Relaxed structures: amorphous B54Si46 oxynitride with 33% N

A learned potential made each cell by melting and quenching, and DFT then relaxed it at 0 K.

A cell of the glass, with its volume free (B22N20O41Si19), relaxed in r2SCAN+rVV10:
102
Lattice="10.9008 0 0 0 10.9008 0 0 0 10.9008" pbc="T T T"
N 2.046 2.287 0.08
O 9.684 7.952 0.163
O 0.761 0.109 0.533
B 0.972 1.442 0.488
B 8.401 7.816 0.592
B 1.244 3.331 0.739
N 5.713 1.648 0.947
O 1.47 4.607 1.032
N 0.111 2.487 1.069
Si 1.592 6.205 1.116
B 5.183 9.747 1.091
O 8.268 2.608 1.165
B 10.53 8.035 1.264
B 10.655 10.529 1.355
O 4.228 10.519 1.733
O 9.625 0.41 1.799
Si 6.81 2.385 1.792
O 5.739 8.735 1.812
O 10.804 9.251 1.78
Si 9.638 2.064 1.895
N 0.189 6.853 1.877
O 8.207 7.672 1.938
O 2.837 6.631 2.063
Si 6.825 7.987 2.735
O 4.972 4.518 2.945
O 6.21 6.532 3.064
Si 4.233 0.325 3.199
B 5.103 5.818 3.382
N 9.445 2.536 3.489
N 6.622 2.612 3.461
Si 10.724 6.506 3.517
N 3.91 1.983 3.735
O 9.624 5.32 3.698
Si 2.672 6.919 3.667
O 2.479 8.509 3.874
N 2.767 0.015 4.009
Si 5.048 3.239 3.984
O 7.294 8.942 3.95
O 5.521 10.756 4.049
B 1.987 9.75 4.189
N 1.306 6.002 4.252
N 4.111 6.334 4.326
O 10.128 7.806 4.286
Si 7.995 2.243 4.421
B 2.8 1.376 4.515
Si 9.754 3.911 4.472
O 0.729 9.927 4.673
Si 6.813 10.225 4.824
N 7.902 0.653 5.061
N 0.339 3.894 5.32
B 1.374 4.958 5.271
O 8.442 3.5 5.428
Si 10.682 8.844 5.387
N 4.919 3.935 5.548
O 2.087 1.881 5.57
O 10.41 1.251 5.821
Si 4.115 5.476 5.791
Si 0.633 2.369 6.106
O 9.506 9.684 6.128
Si 9.139 0.356 6.228
N 2.489 4.937 6.2
O 6.507 9.656 6.334
O 7.657 7.547 6.414
O 0.691 8.148 6.558
B 4.982 3.412 6.911
O 9.794 6.74 6.947
B 6.833 8.502 6.991
N 4.841 6.38 7.054
B 8.454 6.648 7.129
O 6.09 2.721 7.298
B 0.044 7.316 7.426
B 2.629 4.347 7.523
O 8.58 0.747 7.692
O 0.444 2.628 7.695
N 3.949 3.836 7.907
N 7.814 5.669 7.984
B 0.325 3.907 8.219
Si 6.209 6.403 8.204
B 8.655 4.443 8.324
B 4.071 6.52 8.3
N 6.363 8.156 8.313
O 1.565 4.495 8.437
O 2.814 6.997 8.381
B 6.776 2.867 8.538
O 8.141 3.214 8.479
O 10.05 4.562 8.456
B 7.769 0.374 8.7
O 0.477 7.11 8.692
O 6.746 1.233 9.178
B 1.721 6.955 9.222
O 7.91 10.061 9.276
Si 4.698 4.308 9.438
N 4.966 5.999 9.39
O 6.129 3.587 9.545
Si 6.712 9.034 9.729
O 4.081 1.437 9.832
Si 5.519 0.895 10.389
B 3.351 2.432 10.479
O 3.8 3.736 10.632
O 1.854 6.84 10.568
N 5.605 10.053 10.619
O 7.335 7.878 10.664

A cell of the glass, with its volume free (B22N20O39Si18), relaxed in r2SCAN+rVV10:
99
Lattice="10.4086 0 0 0 10.4086 0 0 0 10.4086" pbc="T T T"
O 7.763 0.296 0.149
O 9.554 3.531 0.322
O 8.156 5.728 0.312
N 4.354 1.54 0.447
O 0.213 10.195 0.366
B 5.747 1.917 0.692
Si 5.269 8.659 0.715
Si 3.319 0.184 0.754
N 5.276 6.969 0.813
O 0.267 5.956 0.908
B 3.998 4.465 0.99
Si 9.418 4.97 1.032
B 3.217 2.233 1.124
Si 8.092 9.416 1.085
O 2.999 3.551 1.182
Si 1.507 6.91 1.274
O 3.995 9.329 1.491
B 0.09 9.382 1.505
O 2.349 1.243 1.571
O 1.106 8.444 1.599
O 6.598 9.02 1.561
O 6.351 1.49 1.847
N 4.823 4.829 2.161
N 9.307 9.499 2.251
O 2.386 6.245 2.436
Si 5.539 6.339 2.364
O 9.072 4.653 2.591
B 6.983 2.129 2.86
B 5.425 3.777 2.899
B 7.762 4.687 2.89
N 6.861 3.614 3.004
O 7.19 6.019 2.965
O 4.659 2.76 3.36
B 2.489 5.453 3.566
O 1.873 4.239 3.699
B 9.303 8.943 3.67
O 7.432 1.392 3.884
N 5.346 7.157 3.863
O 10.317 7.872 3.881
O 7.933 8.466 3.965
Si 7.071 7.213 4.353
O 4.355 0.494 4.633
O 3.288 5.892 4.586
O 0.71 2.038 4.705
Si 4.629 2.068 4.811
B 4.414 6.617 4.846
N 9.99 9.841 4.786
Si 1.783 3.229 4.995
B 0.337 8.603 4.964
B 7.4 1.733 5.229
Si 10.119 0.958 5.449
O 3.278 2.692 5.461
O 3.158 9.257 5.596
O 8.617 1.638 5.843
N 6.079 2.128 5.804
B 3.989 10.305 5.807
N 7.194 6.772 6.005
N 9.736 6.395 6.082
N 1.163 8.062 6.075
O 1.301 4.091 6.238
O 4.753 6.7 6.165
B 2.437 8.534 6.508
B 0.545 6.831 6.586
B 5.946 7.258 6.596
B 8.56 6.683 6.676
O 0.386 0.799 6.966
N 4.45 0.298 7.161
Si 5.51 1.702 7.403
O 5.853 8.385 7.361
Si 1.447 4.565 7.755
N 1.326 6.251 7.769
N 3.07 8.348 7.836
B 9.835 0.656 7.907
Si 4.586 9.182 8.041
N 8.558 6.925 8.211
N 8.99 9.845 8.162
O 6.669 1.029 8.302
N 5.207 3.182 8.344
O 2.83 3.969 8.394
O 0.147 4.008 8.493
N 9.265 1.691 8.734
N 7.728 4.071 8.703
Si 1.991 7.411 8.758
B 4.111 3.977 8.865
Si 9.204 8.333 8.873
Si 8.025 0.582 9.017
Si 9.276 3.312 9.126
B 6.484 3.372 9.123
Si 7.7 5.769 9.134
O 6.121 6.215 9.059
O 0.65 8.525 9.123
O 5.09 9.246 9.607
B 1.118 9.644 9.937
O 2.414 10.018 9.894
N 4.393 4.872 10.082
B 5.244 6.016 10.09
O 2.392 7.008 10.282
O 6.516 2.813 10.387
O 8.639 8.324 10.387

A cell of the glass, with its volume free (B22N20O41Si19), relaxed in r2SCAN+rVV10:
102
Lattice="11.0902 0 0 0 11.0902 0 0 0 11.0902" pbc="T T T"
Si 10.108 4.061 0.04
N 6.181 7.12 0.044
B 5.037 7.977 0.046
B 9.92 1.83 0.105
N 3.698 7.453 0.154
O 4.911 0.919 0.259
O 9.896 0.504 0.373
N 8.972 2.788 0.535
B 6.234 5.822 0.644
B 6.324 0.997 0.735
O 9.851 8.998 0.676
N 7.074 10.879 0.696
O 7.487 5.331 0.883
Si 3.652 4.608 0.958
O 5.187 5.109 1.132
N 2.956 10.925 1.092
N 10.823 4.963 1.175
Si 1.535 9.954 1.222
O 6.706 2.151 1.281
B 7.934 2.823 1.499
Si 3.67 1.298 1.57
O 1.752 8.408 1.636
N 3.635 3.017 1.654
Si 2.929 7.282 1.69
O 2.717 5.662 1.804
B 9.23 8.891 1.875
O 7.848 8.957 1.931
B 7.394 10.258 1.98
B 10.529 5.788 2.207
O 0.56 10.606 2.312
Si 7.9 5.219 2.47
O 8.066 3.595 2.623
N 9.162 6.295 2.692
B 4.466 2.78 2.916
O 3.885 7.778 2.911
N 4.306 1.325 3.138
N 9.976 8.958 3.129
N 0.363 6.47 3.212
O 7.189 10.879 3.152
B 10.775 10.176 3.283
O 5.253 3.646 3.527
O 6.67 5.605 3.459
Si 10.024 7.353 3.719
B 5.636 4.89 3.975
O 3.776 10.197 4.004
B 4.555 0.249 4.084
B 0.808 5.624 4.268
Si 3.99 8.593 4.309
O 10.631 11.065 4.29
O 2.098 5.641 4.732
O 5.5 8.426 4.815
Si 7.1 10.919 4.788
O 5.572 0.332 5.012
O 4.99 5.409 5.034
O 8.266 0.887 5.206
O 10.971 5.022 5.158
O 9.737 7.321 5.324
O 2.925 8.049 5.414
Si 9.792 0.448 5.58
N 7.383 9.507 5.765
O 1.763 2.096 5.887
B 6.353 8.471 5.88
Si 2.351 6.63 6.005
B 2.891 2.673 6.202
Si 10.488 6.163 6.217
O 10.579 1.614 6.329
N 4.029 3.213 6.439
Si 4.556 4.78 6.472
O 9.631 10.245 6.545
B 8.499 9.507 6.688
B 0.712 1.95 6.84
O 3.403 5.854 6.947
N 0.853 6.858 6.87
O 6.191 7.601 6.921
O 9.433 5.62 7.302
O 5.868 5.009 7.434
O 8.327 8.814 7.852
Si 6.126 6.471 8.087
N 1.003 2.154 8.183
Si 0.828 7.469 8.473
O 1.315 9.038 8.528
Si 9.209 6.066 8.855
O 4.744 6.741 8.964
N 7.555 6.546 9.112
O 10.405 7.22 9.081
B 8.514 9.296 9.1
B 0.466 2.374 9.329
O 1.971 6.679 9.309
O 9.558 10.127 9.364
B 1.768 9.793 9.575
O 3.113 10.229 9.596
O 9.572 4.815 9.786
Si 3.441 6.386 9.897
N 7.528 8.906 10.109
B 7.172 7.511 10.159
O 3.365 4.826 10.447
N 10.996 2.606 10.539
N 0.913 10.061 10.703
Si 10.314 10.195 10.783
B 6.696 9.744 10.934
Si 4.03 10.513 10.907
N 5.282 9.391 10.98

A cell of the glass, with its volume free (B22N20O41Si19), relaxed in r2SCAN+rVV10:
102
Lattice="10.7177 0 0 0 10.7177 0 0 0 10.7177" pbc="T T T"
O 5.686 3.674 0.068
O 4.263 5.554 0.221
Si 6.721 8.459 0.162
O 9.408 0.492 0.517
Si 6.993 4.279 0.811
N 5.19 8.061 0.811
O 0.641 2.17 0.852
Si 2.631 10.564 0.965
O 7.614 9.37 1.114
O 0.603 7.681 1.335
Si 4.968 6.489 1.41
O 3.505 1.077 1.552
B 9.97 7.861 1.7
O 7.58 3.124 1.763
O 10.656 4.364 1.775
N 6.509 5.672 1.773
Si 8.739 10.347 1.753
N 9.207 6.708 1.951
Si 0.24 2.849 2.237
N 9.91 9.226 2.319
O 2.053 9.864 2.327
Si 0.865 8.818 2.531
O 5.329 0.325 2.834
B 4.212 1.079 2.765
O 3.105 4.114 2.765
Si 10.067 5.465 2.765
Si 7.758 6.269 2.78
N 7.765 0.565 2.86
N 4.108 6.394 2.906
O 9.683 2.273 3.014
Si 8.059 2.252 3.07
O 1.43 2.585 3.294
B 2.744 2.881 3.287
B 4.002 4.962 3.351
B 6.522 10.663 3.368
O 8.634 5.024 3.521
N 3.704 1.912 3.822
O 7.399 7.416 3.822
O 1.123 7.896 3.828
O 0.495 5.645 3.877
B 3.582 7.171 3.998
B 1.371 6.607 4.25
O 4.893 4.424 4.259
O 6.514 9.699 4.338
O 3.698 8.469 4.456
N 7.506 2.854 4.6
N 2.665 6.322 4.877
Si 7.277 8.475 5.04
B 8.186 4.023 5.29
O 5.673 1.336 5.479
Si 4.103 1.809 5.49
B 6.807 2.12 5.628
B 4.682 4.407 5.616
B 3.016 8.607 5.698
O 7.427 5.065 5.809
O 8.588 9.051 5.831
O 9.432 3.805 5.864
O 1.819 9.23 5.855
O 6.554 7.62 6.205
N 4.078 3.319 6.316
O 3.01 0.944 6.36
N 4.904 5.617 6.365
O 10.678 5.821 6.456
Si 3.387 6.337 6.467
B 10.167 4.541 6.725
Si 6.488 6.065 6.664
O 3.539 7.921 6.79
O 7.338 2.236 6.907
N 0.647 0.568 7.083
B 1.906 1.347 7.119
B 8.823 9.066 7.196
Si 0.956 9.603 7.195
N 2.539 5.31 7.521
O 8.943 0.612 7.554
B 7.643 1.102 7.596
N 10.203 8.77 7.66
Si 3.208 3.735 7.784
Si 0.927 5.617 7.812
B 10.215 1.011 7.865
N 1.935 2.557 7.922
N 0.026 4.17 8.045
O 7.803 9.05 8.137
O 6.64 0.388 8.174
O 6.834 5.882 8.244
B 0.586 2.9 8.428
B 10.293 7.529 8.388
O 2.025 9.42 8.409
B 6.736 9.804 8.6
O 9.25 6.683 8.656
O 0.818 6.981 8.673
N 10.444 1.862 9.026
O 3.989 3.852 9.2
Si 7.959 6.082 9.39
N 5.886 9.261 9.625
B 2.234 9.867 9.652
B 4.618 4.379 10.296
O 8.03 4.744 10.329
O 7.612 7.238 10.431
B 4.687 8.988 10.448
N 1.385 0.01 10.484
Si 0.054 1.086 10.528
N 3.391 9.573 10.49
